Relaxed structures from a DFT study of these cases:
- the reaction HfCl3* + F* + HCl(g) → HfCl4* + HF(g) at a top Hf atom (originally bonded to 6 F) on amorphous HfOF2
- the reaction HfCl4* → Hf vacancy + HfCl4(g) at a top Hf atom (originally bonded to 6 F) on amorphous HfOF2
- the reaction Hf* + 4 F* → Hf vacancy + HfF4(g) at a top Hf atom (originally bonded to 6 F) on amorphous HfOF2
- the reaction Hf* + 4 F* + 4 HCl(g) → Hf vacancy + HfCl4(g) + 4 HF(g) at a top Hf atom (originally bonded to 6 F) on amorphous HfOF2
- the reaction HfCl3* + F* + SiCl4(g) → HfCl4* + SiFCl3(g) at a top Hf atom (originally bonded to 6 F) on amorphous HfOF2
- the reaction Hf* + 4 F* + 4 SiCl4(g) → Hf vacancy + HfCl4(g) + 4 SiFCl3(g) at a top Hf atom (originally bonded to 6 F) on amorphous HfOF2
- a top Hf atom (originally bonded to 6 F) carrying 3 Cl (the surface has 3 F fewer) on amorphous HfOF2
- a top Hf atom (originally bonded to 6 F) carrying 4 Cl (the surface has 4 F fewer) on amorphous HfOF2

They can include metastable forms and reference structures, such as a clean host or a free molecule. Learned potentials proposed many of the starting structures, and made any amorphous part.

A slab (Cl4F48Hf26O26), relaxed in r2SCAN+rVV10 with the first 36 atoms held:
104
Lattice="11.8 0 0 0 11.8 0 0 0 32.5" pbc="T T F"
F 8.302 3.018 6
F 3.425 2.494 6.614
F 1.346 1.052 7.099
F 0.21 4.776 7.08
F 6.943 0.965 7.198
F 10.165 1.207 7.404
F 5.303 10.45 7.397
O 11.278 10.572 7.471
O 2.032 9.123 7.688
Hf 8.49 2.426 7.787
F 11.496 7.227 7.981
Hf 2.991 1.745 8.289
F 5.58 5.36 8.307
F 3.144 11.524 8.331
F 10.253 3.521 8.374
Hf 11.736 0.439 8.486
Hf 0.27 9.194 8.462
Hf 3.799 9.376 8.499
O 4.122 7.472 8.623
O 7.626 3.801 8.783
Hf 11.379 5.32 8.775
F 4.939 1.356 8.904
F 7.758 10.149 8.856
Hf 6.371 11.631 8.862
F 3.465 3.66 9.016
F 1.748 5.72 8.99
F 9.46 5.774 9.131
O 8.056 1.02 9.328
O 1.35 1.747 9.431
Hf 3.831 5.732 9.371
F 10.28 8.85 9.618
Hf 7.201 5.455 9.745
O 7.505 7.398 9.68
O 0.691 10.729 9.743
O 5.174 10.18 9.813
O 10.751 1.074 10.111
F 0.097 4.171 10.3
F 2.803 9.288 10.331
Hf 8.43 8.897 10.446
F 11.423 6.579 10.536
O 5.389 5.491 10.727
F 6.301 0.151 10.885
F 9.172 10.88 10.999
Hf 8.953 1.11 11.116
Hf 0.362 2.312 11.159
F 3.149 6.372 11.185
F 3.425 11.581 11.213
F 7.272 2.489 11.425
F 9.844 2.876 11.427
O 2.196 3.087 11.616
F 8.014 5.124 11.56
F 4.871 8.205 11.751
O 7.038 9.536 11.787
Hf 5.043 10.341 11.85
Hf 1.541 10.457 11.766
O 0.512 8.759 11.857
O 0.881 0.596 12.054
F 4.726 2.49 12.054
O 9.203 8.117 12.161
Hf 11.202 7.24 12.447
Hf 4.863 6.26 12.564
F 7.816 0.633 12.818
F 10.205 0.658 12.992
O 3.309 9.939 13
F 5.337 0.25 13.073
O 11.78 2.855 13.081
F 6.153 4.333 13.1
O 10.068 5.501 13.133
Hf 6.39 2.1 13.232
O 6.72 6.789 13.158
Hf 3.082 3.046 13.255
O 0.734 5.955 13.299
O 3.579 4.969 13.422
Hf 7.586 8.555 13.464
O 0.716 10.684 13.735
F 8.087 3.104 13.808
Hf 8.102 5.255 13.827
Hf 0.127 0.901 14.007
O 3.973 7.333 14.102
O 5.85 9.635 14.104
F 2.132 1.467 14.241
Hf 11.362 4.422 14.296
F 11.019 8.263 14.267
F 4.812 2.56 14.465
F 1.767 3.944 14.67
Hf 2.304 6.142 14.694
F 8.602 7.159 14.657
Hf 3.592 9.165 14.798
F 6.82 0.999 15.024
O 1.796 8.125 14.965
Cl 8.702 10.231 14.964
F 9.589 4.487 15.279
F 11.397 2.434 15.374
F 7.065 5.11 15.417
Hf 0.366 9.549 15.39
F 0.398 5.625 15.742
Hf 6.356 10.927 15.716
F 11.519 11.593 15.733
Cl 4.154 11.783 15.75
F 2.154 10.13 16.16
F 3.045 5.752 16.396
Cl 5.19 8.846 16.774
F 11.134 9.156 16.935
Cl 7.22 11.297 17.83

A slab (Cl4F48Hf26O26), relaxed in r2SCAN+rVV10 with the first 36 atoms held:
104
Lattice="11.8 0 0 0 11.8 0 0 0 32.5" pbc="T T F"
F 8.302 3.018 6
F 3.425 2.494 6.614
F 1.346 1.052 7.099
F 0.21 4.776 7.08
F 6.943 0.965 7.198
F 10.165 1.207 7.404
F 5.303 10.45 7.397
O 11.278 10.572 7.471
O 2.032 9.123 7.688
Hf 8.49 2.426 7.787
F 11.496 7.227 7.981
Hf 2.991 1.745 8.289
F 5.58 5.36 8.307
F 3.144 11.524 8.331
F 10.253 3.521 8.374
Hf 11.736 0.439 8.486
Hf 0.27 9.194 8.462
Hf 3.799 9.376 8.499
O 4.122 7.472 8.623
O 7.626 3.801 8.783
Hf 11.379 5.32 8.775
F 4.939 1.356 8.904
F 7.758 10.149 8.856
Hf 6.371 11.631 8.862
F 3.465 3.66 9.016
F 1.748 5.72 8.99
F 9.46 5.774 9.131
O 8.056 1.02 9.328
O 1.35 1.747 9.431
Hf 3.831 5.732 9.371
F 10.28 8.85 9.618
Hf 7.201 5.455 9.745
O 7.505 7.398 9.68
O 0.691 10.729 9.743
O 5.174 10.18 9.813
O 10.751 1.074 10.111
F 0.115 4.172 10.295
F 2.806 9.296 10.331
Hf 8.426 8.901 10.448
F 11.42 6.577 10.537
O 5.388 5.49 10.728
F 6.285 0.155 10.887
F 9.171 10.88 10.989
Hf 8.959 1.115 11.112
Hf 0.366 2.314 11.159
F 3.142 6.363 11.186
F 3.44 11.595 11.222
F 7.262 2.475 11.404
F 9.845 2.887 11.4
O 2.198 3.074 11.641
F 8.016 5.124 11.556
F 4.873 8.206 11.741
O 7.04 9.545 11.805
Hf 1.543 10.46 11.766
O 0.521 8.755 11.856
Hf 5.045 10.342 11.852
O 0.885 0.598 12.051
F 4.73 2.448 12.064
O 9.203 8.113 12.158
Hf 11.207 7.24 12.446
Hf 4.849 6.258 12.565
F 7.823 0.618 12.807
F 10.203 0.646 12.978
O 3.306 9.951 12.997
F 5.401 0.219 13.125
O 11.76 2.846 13.079
F 6.156 4.295 13.099
O 10.073 5.505 13.135
Hf 6.414 2.094 13.225
O 6.713 6.768 13.159
Hf 3.097 3.023 13.274
O 0.734 5.959 13.304
O 3.593 4.948 13.435
Hf 7.59 8.528 13.465
F 8.157 3.124 13.687
O 0.709 10.682 13.723
Hf 8.109 5.242 13.813
Hf 0.121 0.896 14.002
O 3.925 7.331 14.064
F 10.976 8.301 14.246
O 5.807 9.516 14.151
F 2.139 1.441 14.257
Hf 11.362 4.414 14.296
F 4.827 2.496 14.47
F 1.761 3.932 14.659
Hf 2.301 6.137 14.699
F 8.599 7.15 14.666
Hf 3.584 9.172 14.795
F 8.223 9.89 14.893
O 1.783 8.12 15.008
F 9.591 4.468 15.274
F 11.416 2.425 15.38
F 7.076 5.05 15.402
Hf 0.347 9.55 15.381
Cl 7.286 1.095 15.532
F 0.396 5.61 15.748
F 11.409 11.567 15.682
Hf 6.476 10.568 15.864
Cl 4.334 11.638 15.852
F 2.13 10.209 16.093
F 3.056 5.718 16.388
Cl 5.067 8.611 16.805
F 11.087 9.164 16.907
Cl 7.582 10.431 17.894

A slab (Cl4F48Hf26O26), relaxed in r2SCAN+rVV10 with the first 36 atoms held:
104
Lattice="11.8 0 0 0 11.8 0 0 0 32.5" pbc="T T F"
F 8.302 3.018 6
F 3.425 2.494 6.614
F 1.346 1.052 7.099
F 0.21 4.776 7.08
F 6.943 0.965 7.198
F 10.165 1.207 7.404
F 5.303 10.45 7.397
O 11.278 10.572 7.471
O 2.032 9.123 7.688
Hf 8.49 2.426 7.787
F 11.496 7.227 7.981
Hf 2.991 1.745 8.289
F 5.58 5.36 8.307
F 3.144 11.524 8.331
F 10.253 3.521 8.374
Hf 11.736 0.439 8.486
Hf 0.27 9.194 8.462
Hf 3.799 9.376 8.499
O 4.122 7.472 8.623
O 7.626 3.801 8.783
Hf 11.379 5.32 8.775
F 4.939 1.356 8.904
F 7.758 10.149 8.856
Hf 6.371 11.631 8.862
F 3.465 3.66 9.016
F 1.748 5.72 8.99
F 9.46 5.774 9.131
O 8.056 1.02 9.328
O 1.35 1.747 9.431
Hf 3.831 5.732 9.371
F 10.28 8.85 9.618
Hf 7.201 5.455 9.745
O 7.505 7.398 9.68
O 0.691 10.729 9.743
O 5.174 10.18 9.813
O 10.751 1.074 10.111
F 0.104 4.175 10.293
F 2.795 9.266 10.311
F 11.428 6.563 10.535
Hf 8.424 8.893 10.483
O 5.398 5.484 10.732
F 6.314 0.129 10.9
F 9.145 10.89 11.019
Hf 8.949 1.127 11.125
Hf 0.377 2.327 11.146
F 3.161 6.353 11.195
F 3.409 11.549 11.174
F 7.26 2.486 11.449
F 9.858 2.892 11.427
O 2.219 3.132 11.571
F 8.026 5.092 11.553
Hf 1.512 10.453 11.714
F 4.865 8.189 11.771
O 0.546 8.708 11.81
Hf 5.058 10.333 11.842
O 7.037 9.484 11.859
O 0.945 0.63 12.038
F 4.707 2.523 12.055
O 9.228 8.097 12.166
Hf 11.224 7.223 12.449
Hf 4.882 6.235 12.575
F 7.778 0.632 12.827
F 10.217 0.785 12.948
F 5.213 0.266 13.043
O 3.27 9.928 12.955
O 0.094 2.881 13.081
F 6.158 4.294 13.117
O 10.156 5.39 13.052
Hf 6.334 2.06 13.241
Hf 3.041 3.066 13.245
O 6.752 6.744 13.166
O 0.795 6.007 13.359
O 3.588 4.979 13.46
Hf 7.624 8.479 13.549
O 0.5 10.671 13.582
Hf 8.168 5.176 13.774
F 8.041 3.024 13.876
Hf 0.162 0.919 13.972
O 4.03 7.336 14.135
O 5.783 9.715 14.113
F 2.176 1.436 14.25
Hf 11.425 4.428 14.306
F 11.155 8.243 14.282
F 4.751 2.498 14.474
F 8.842 7.037 14.475
Cl 8.941 10.427 14.564
F 1.796 3.954 14.723
Hf 3.745 9.227 14.696
Hf 2.347 6.183 14.769
F 6.628 0.816 15.032
F 9.626 4.466 15.244
O 1.948 8.195 15.175
F 11.38 2.445 15.342
Hf 0.484 9.616 15.305
F 7.148 5.151 15.385
F 2.312 10.583 15.514
F 11.719 11.664 15.738
F 0.434 5.647 15.779
Hf 6.776 10.743 15.816
Cl 7.117 8.325 16.216
F 3.113 5.701 16.435
F 11.306 9.297 16.901
Cl 4.618 10.435 16.888
Cl 7.818 11.458 17.747

A slab (Cl4F48Hf26O26), relaxed in r2SCAN+rVV10 with the first 36 atoms held:
104
Lattice="11.8 0 0 0 11.8 0 0 0 32.5" pbc="T T F"
F 8.302 3.018 6
F 3.425 2.494 6.614
F 1.346 1.052 7.099
F 0.21 4.776 7.08
F 6.943 0.965 7.198
F 10.165 1.207 7.404
F 5.303 10.45 7.397
O 11.278 10.572 7.471
O 2.032 9.123 7.688
Hf 8.49 2.426 7.787
F 11.496 7.227 7.981
Hf 2.991 1.745 8.289
F 5.58 5.36 8.307
F 3.144 11.524 8.331
F 10.253 3.521 8.374
Hf 11.736 0.439 8.486
Hf 0.27 9.194 8.462
Hf 3.799 9.376 8.499
O 4.122 7.472 8.623
O 7.626 3.801 8.783
Hf 11.379 5.32 8.775
F 4.939 1.356 8.904
F 7.758 10.149 8.856
Hf 6.371 11.631 8.862
F 3.465 3.66 9.016
F 1.748 5.72 8.99
F 9.46 5.774 9.131
O 8.056 1.02 9.328
O 1.35 1.747 9.431
Hf 3.831 5.732 9.371
F 10.28 8.85 9.618
Hf 7.201 5.455 9.745
O 7.505 7.398 9.68
O 0.691 10.729 9.743
O 5.174 10.18 9.813
O 10.751 1.074 10.111
F 0.092 4.133 10.301
F 2.739 9.272 10.288
Hf 8.424 8.893 10.48
F 11.487 6.662 10.579
O 5.392 5.477 10.716
F 6.308 0.166 10.895
F 9.167 10.902 10.996
Hf 8.922 1.122 11.127
F 3.42 11.651 11.1
Hf 0.333 2.269 11.219
F 3.135 6.341 11.176
F 7.225 2.507 11.412
F 9.814 2.895 11.373
F 8.011 5.129 11.567
Hf 1.576 10.552 11.615
O 2.154 2.967 11.677
F 4.795 8.188 11.681
O 7.047 9.578 11.77
Hf 5.074 10.388 11.856
F 4.701 2.586 12.076
O 0.473 9.01 12.094
O 9.217 8.172 12.193
O 0.782 0.501 12.262
Hf 11.174 7.37 12.492
Hf 4.889 6.268 12.551
F 7.775 0.701 12.868
F 10.168 0.753 12.92
O 3.188 10.056 12.894
F 5.283 0.334 13.087
O 11.69 2.938 13.109
F 6.11 4.408 13.126
O 10.081 5.625 13.123
O 6.742 6.865 13.123
Hf 6.358 2.165 13.228
Hf 3.046 3.066 13.324
O 0.753 6.083 13.322
O 3.538 4.988 13.395
Hf 7.506 8.704 13.562
F 8.071 3.207 13.748
Hf 8.102 5.373 13.803
O 5.637 9.54 13.768
Hf 11.742 1.048 14.184
O 4.063 7.264 14.155
F 2.01 1.575 14.336
Hf 11.378 4.57 14.285
F 8.694 10.26 14.299
F 11.07 8.214 14.411
F 4.751 2.545 14.486
Hf 3.794 9.224 14.555
F 1.726 4.047 14.68
Hf 2.35 6.215 14.708
F 8.595 7.268 14.658
O 0.568 11.045 14.781
O 1.947 8.257 15.029
F 9.606 4.583 15.259
F 7.082 5.187 15.402
F 10.056 0.396 15.486
F 11.466 2.599 15.495
Cl 6.878 1.083 15.609
Hf 0.445 9.378 15.699
F 0.395 5.782 15.76
F 3.681 10.373 16.071
Hf 8.499 11.147 16.236
F 3.037 5.729 16.406
Cl 6.901 9.298 16.351
Cl 10.096 9.355 17.003
F 1.212 9.611 17.408
Cl 8.441 0.107 18.412

A slab (Cl4F48Hf26O26), relaxed in r2SCAN+rVV10 with the first 36 atoms held:
104
Lattice="11.8 0 0 0 11.8 0 0 0 32.5" pbc="T T F"
F 8.302 3.018 6
F 3.425 2.494 6.614
F 1.346 1.052 7.099
F 0.21 4.776 7.08
F 6.943 0.965 7.198
F 10.165 1.207 7.404
F 5.303 10.45 7.397
O 11.278 10.572 7.471
O 2.032 9.123 7.688
Hf 8.49 2.426 7.787
F 11.496 7.227 7.981
Hf 2.991 1.745 8.289
F 5.58 5.36 8.307
F 3.144 11.524 8.331
F 10.253 3.521 8.374
Hf 11.736 0.439 8.486
Hf 0.27 9.194 8.462
Hf 3.799 9.376 8.499
O 4.122 7.472 8.623
O 7.626 3.801 8.783
Hf 11.379 5.32 8.775
F 4.939 1.356 8.904
F 7.758 10.149 8.856
Hf 6.371 11.631 8.862
F 3.465 3.66 9.016
F 1.748 5.72 8.99
F 9.46 5.774 9.131
O 8.056 1.02 9.328
O 1.35 1.747 9.431
Hf 3.831 5.732 9.371
F 10.28 8.85 9.618
Hf 7.201 5.455 9.745
O 7.505 7.398 9.68
O 0.691 10.729 9.743
O 5.174 10.18 9.813
O 10.751 1.074 10.111
F 0.089 4.172 10.3
F 2.816 9.294 10.331
F 11.429 6.574 10.539
Hf 8.43 8.895 10.46
O 5.39 5.487 10.725
F 6.304 0.141 10.896
F 9.157 10.881 11.008
Hf 8.951 1.113 11.127
Hf 0.369 2.316 11.154
F 3.149 6.366 11.187
F 3.443 11.591 11.207
F 7.25 2.462 11.407
F 9.851 2.875 11.437
O 2.203 3.103 11.583
F 8.02 5.091 11.552
F 4.884 8.199 11.748
O 0.541 8.743 11.842
O 7.04 9.526 11.828
Hf 5.045 10.332 11.826
Hf 1.546 10.458 11.759
O 0.911 0.608 12.049
F 4.693 2.421 12.045
O 9.227 8.101 12.154
Hf 11.223 7.238 12.451
Hf 4.852 6.244 12.569
F 7.817 0.647 12.86
F 10.216 0.673 12.974
O 3.329 9.946 12.991
F 5.396 0.174 13.138
O 0.028 2.86 13.085
F 6.129 4.272 13.091
O 10.095 5.484 13.124
O 6.732 6.736 13.142
Hf 6.36 2.086 13.218
Hf 3.041 3.034 13.251
O 0.758 5.972 13.325
O 3.58 4.947 13.433
Hf 7.602 8.495 13.481
F 8.115 3.094 13.715
O 0.66 10.673 13.685
Hf 8.122 5.208 13.797
Hf 0.141 0.9 13.998
O 3.949 7.326 14.07
O 5.905 9.433 14.247
F 2.15 1.425 14.266
Hf 11.38 4.42 14.308
F 11.067 8.272 14.276
F 4.73 2.472 14.433
F 1.767 3.937 14.692
Hf 2.323 6.148 14.723
F 8.625 7.1 14.655
Hf 3.642 9.189 14.797
O 1.851 8.144 15.088
Cl 8.691 10.12 15.073
F 9.592 4.455 15.264
F 11.388 2.432 15.364
F 7.071 5.044 15.381
Hf 0.423 9.575 15.382
F 4.491 11.154 15.501
Cl 6.953 1.2 15.63
F 11.545 11.607 15.725
F 0.4 5.623 15.761
F 2.236 10.366 15.932
Hf 6.358 10.621 15.93
F 3.08 5.694 16.4
Cl 4.972 8.669 16.91
F 11.239 9.205 16.963
Cl 7.181 10.733 18.102
